Relaxed structures: Fm-3m SnF3(110) on F-43m NdPdBi(110)

2 cells of SnF3(110) on 3 of NdPdBi(110), with [001] along [1-1-2]; the film is strained by −4.1% and −4.1% in the plane and +3.5% along its normal. The learned potential PET-MAD placed the film on the substrate, for up to three pairs of terminations. DFT then relaxed up to 6 Å on each side of the interface, with the rest of the substrate held and the rest of the film rigid, and the same atoms of each slab alone.

The interface (30 Bi, 72 F, 30 Nd, 30 Pd and 24 Sn atoms), relaxed in r2SCAN+rVV10:
186
Lattice="4.8059 6.7966 0 -9.6118 6.7966 0 0 0 56" pbc="T T F"
Bi -7.207 6.816 7.338
Bi -2.401 6.816 7.338
Bi 2.405 6.816 7.338
Nd -2.402 3.409 7.419
Nd 2.404 3.409 7.419
Nd -2.402 10.206 7.419
Pd -4.801 5.11 7.615
Pd 0.005 5.11 7.615
Pd -4.801 11.906 7.615
Pd -2.404 1.71 9.83
Nd -4.806 6.788 9.798
Nd 0 6.788 9.798
Pd -7.21 8.506 9.83
Pd -2.404 8.506 9.83
Nd -4.806 13.584 9.798
Bi -0.001 3.364 9.853
Bi -4.807 10.161 9.853
Bi -0.001 10.161 9.853
Nd -2.403 3.398 12.28
Nd 2.403 3.398 12.28
Pd -4.806 5.097 12.28
Pd 0 5.097 12.28
Bi -7.209 6.797 12.28
Bi -2.403 6.797 12.28
Bi 2.403 6.797 12.28
Nd -2.403 10.195 12.28
Pd -4.806 11.894 12.28
Nd 0 0 14.682
Pd -2.403 1.699 14.682
Bi -4.806 3.398 14.682
Bi 0 3.398 14.682
Nd -4.806 6.797 14.682
Nd 0 6.797 14.682
Pd -7.209 8.496 14.682
Pd -2.403 8.496 14.682
Bi -4.806 10.195 14.682
Nd -2.403 3.398 17.085
Nd 2.403 3.398 17.085
Pd -4.806 5.097 17.085
Pd 0 5.097 17.085
Bi -7.209 6.797 17.085
Bi -2.403 6.797 17.085
Bi 2.403 6.797 17.085
Nd -2.403 10.195 17.085
Pd -4.806 11.894 17.085
Nd 0 0 19.488
Pd -2.403 1.699 19.488
Bi -4.806 3.398 19.488
Bi 0 3.398 19.488
Nd -4.806 6.797 19.488
Nd 0 6.797 19.488
Pd -7.209 8.496 19.488
Pd -2.403 8.496 19.488
Bi -4.806 10.195 19.488
Nd -2.403 3.398 21.891
Nd 2.403 3.398 21.891
Pd -4.806 5.097 21.891
Pd 0 5.097 21.891
Bi -7.209 6.797 21.891
Bi -2.403 6.797 21.891
Bi 2.403 6.797 21.891
Nd -2.403 10.195 21.891
Pd -4.806 11.894 21.891
Nd 0 0 24.294
Pd -2.403 1.699 24.294
Bi -4.806 3.398 24.294
Bi 0 3.398 24.294
Nd -4.806 6.797 24.294
Nd 0 6.797 24.294
Pd -7.209 8.496 24.294
Pd -2.403 8.496 24.294
Bi -4.806 10.195 24.294
Nd -2.402 3.471 26.637
Bi 2.45 6.801 26.626
Nd 2.407 3.444 26.663
Pd 0.006 5.118 26.735
Bi -7.206 6.817 26.709
Bi -2.405 6.789 26.724
Nd -2.403 10.235 26.669
Pd -4.815 5.129 26.794
Pd -4.788 11.909 26.77
Pd -2.368 1.787 28.766
Pd -2.397 8.522 28.847
Pd -7.257 8.641 28.856
Bi -0.008 9.863 29.007
Bi -4.785 9.967 29.035
Bi -0.039 3.238 29.109
Nd 0.355 6.513 29.33
Nd -4.778 13.348 29.454
Nd -5.096 6.497 29.728
F -7.375 6.055 30.016
F 2.52 6.154 30.015
F -2.871 6.489 30.45
F -0.402 6.535 31.452
F -5.574 7.791 31.52
F -5.027 5.089 31.569
F -4.932 12.954 31.71
Sn -5.857 11.019 32.248
Sn -7.705 8.066 32.304
F -2.355 4.545 32.409
Sn -2.189 6.62 32.55
Sn -4.334 3.466 32.663
F -7.097 6.479 33.433
F 2.402 5.342 33.605
F -6.583 9.29 33.583
F -1.723 10.137 33.663
F -4.361 11.222 33.791
F 0.517 1.608 34.014
F -0.349 6.081 33.999
F -4.355 4.929 34.122
F -3.837 8.592 34.354
F 2.033 7.861 34.488
Sn -0.825 2.851 35.043
Sn 1.309 6.146 35.073
Sn -5.556 6.623 35.071
Sn -3.13 10.241 35.065
F 0.777 4.27 35.564
F -7.056 5.098 35.687
F 2.691 5.846 36.44
F 0.281 7.111 36.447
F -2.115 9.244 36.44
F -4.524 10.509 36.447
F -2.145 4.131 36.734
F -6.951 7.529 36.734
F 0.258 1.977 36.757
F -4.548 5.375 36.757
F -4.168 2.988 38.215
Sn -3.331 4.763 38.186
F -8.974 6.387 38.215
F -2.493 6.537 38.164
Sn -8.136 8.161 38.186
Sn -0.931 8.165 38.189
F -7.299 9.935 38.164
Sn -5.737 11.563 38.189
F 0.281 2.013 39.623
F -2.115 4.147 39.615
F -4.524 5.412 39.623
F -6.921 7.545 39.615
F 2.661 5.83 39.91
F 0.258 7.075 39.933
F -2.145 9.228 39.91
F -4.548 10.473 39.933
F 2.313 8.236 41.34
F -2.493 11.634 41.34
Sn -0.931 3.067 41.364
F 0.638 4.688 41.39
Sn -5.737 6.466 41.364
Sn 1.475 6.462 41.361
F -4.168 8.086 41.39
Sn -3.331 9.86 41.361
F 2.691 5.846 42.791
F 0.281 7.111 42.798
F -2.115 9.244 42.791
F -4.524 10.509 42.798
F 0.258 1.977 43.108
F -2.145 4.131 43.085
F -4.548 5.375 43.108
F -6.951 7.529 43.085
F -2.335 6.84 44.176
F -7.141 10.238 44.176
Sn -3.155 5.107 44.489
Sn -7.961 8.506 44.489
Sn -0.715 8.523 44.584
Sn -5.521 11.921 44.584
F -4.029 3.53 45.211
F -8.835 6.928 45.211
F -1.562 4.71 45.694
F -6.368 8.109 45.694
F 0.436 2.731 45.766
F -4.37 6.129 45.766
F 2.62 6.287 45.819
F -2.186 9.686 45.819
F 0.12 7.605 46.552
F -4.686 11.003 46.552
F -2.134 2.178 46.733
F -6.939 5.577 46.733
Sn -0.781 3.535 47.299
F 0.681 4.903 47.317
Sn -5.587 6.933 47.299
F -4.125 8.301 47.317
Sn 1.756 6.937 47.604
Sn -3.05 10.335 47.604
F -1.932 4.573 48.414
F -6.738 7.971 48.414
F -0.017 2.278 48.507
F -4.822 5.676 48.507

The strained slab of Fm-3m SnF3(110) alone (72 F and 24 Sn atoms), relaxed in r2SCAN+rVV10:
96
Lattice="4.8059 6.7966 0 -9.6118 6.7966 0 0 0 30.72" pbc="T T F"
F 2.779 5.471 6.691
F -2.027 8.88 6.693
F 0.348 7.164 6.993
F -4.459 10.554 7
F -4.306 3.193 7.569
F -9.115 6.583 7.565
Sn -2.993 5.075 7.702
Sn -7.807 8.464 7.702
Sn -0.693 8.426 7.962
Sn -5.503 11.818 7.965
F -1.81 6.998 8.794
F -6.617 10.393 8.801
F 0.318 2.186 9.027
F -4.481 5.591 9.024
F -2.069 4.006 9.205
F -6.882 7.395 9.204
F 3.269 6.396 9.311
F -1.536 9.796 9.311
F 0.659 8.174 9.526
F -4.149 11.573 9.53
F 0.809 5.459 9.731
F -3.998 8.855 9.731
Sn 1.779 6.87 10.615
Sn -3.027 10.267 10.615
Sn -0.502 3.456 10.671
Sn -5.311 6.852 10.67
F -1.981 1.688 10.973
F -6.789 5.086 10.974
F 2.772 5.828 11.98
F 0.362 7.092 11.988
F -2.034 9.226 11.98
F -4.443 10.491 11.988
F 0.339 1.959 12.297
F -2.064 4.113 12.274
F -4.467 5.357 12.297
F -6.87 7.511 12.274
Sn -3.25 4.744 13.726
F -2.412 6.519 13.704
Sn -8.056 8.143 13.726
Sn -0.85 8.146 13.729
F -7.218 9.917 13.704
Sn -5.656 11.545 13.729
F -4.087 2.97 13.755
F -8.893 6.368 13.755
F 0.362 1.995 15.163
F -2.034 4.129 15.156
F -4.443 5.393 15.163
F -6.84 7.527 15.156
F 2.742 5.812 15.45
F -2.064 9.21 15.45
F 0.339 7.056 15.473
F -4.467 10.455 15.473
Sn -0.85 3.049 16.905
F 0.719 4.669 16.93
Sn -5.656 6.447 16.905
Sn 1.556 6.444 16.901
F -4.087 8.068 16.93
F 2.394 8.218 16.88
Sn -3.25 9.842 16.901
F -2.412 11.616 16.88
F 2.772 5.828 18.331
F 0.362 7.092 18.339
F -2.034 9.226 18.331
F -4.443 10.491 18.339
F 0.339 1.959 18.649
F -2.064 4.113 18.625
F -4.467 5.357 18.649
F -6.87 7.511 18.625
F -2.254 6.822 19.717
F -7.06 10.22 19.717
Sn -3.074 5.089 20.03
Sn -7.88 8.487 20.03
Sn -0.634 8.505 20.124
Sn -5.44 11.903 20.124
F -3.948 3.511 20.751
F -8.754 6.91 20.751
F -1.481 4.692 21.234
F -6.287 8.09 21.234
F 0.517 2.713 21.306
F -4.289 6.111 21.306
F 2.701 6.269 21.359
F -2.105 9.667 21.359
F 0.201 7.587 22.092
F -4.605 10.985 22.092
F -2.053 2.16 22.273
F -6.858 5.558 22.273
Sn -0.7 3.517 22.839
Sn -5.506 6.915 22.839
F 0.762 4.885 22.857
F -4.044 8.283 22.857
Sn 1.837 6.919 23.145
Sn -2.969 10.317 23.145
F 0.064 2.259 24.047
F -1.851 4.554 23.954
F -4.742 5.658 24.047
F -6.657 7.953 23.954
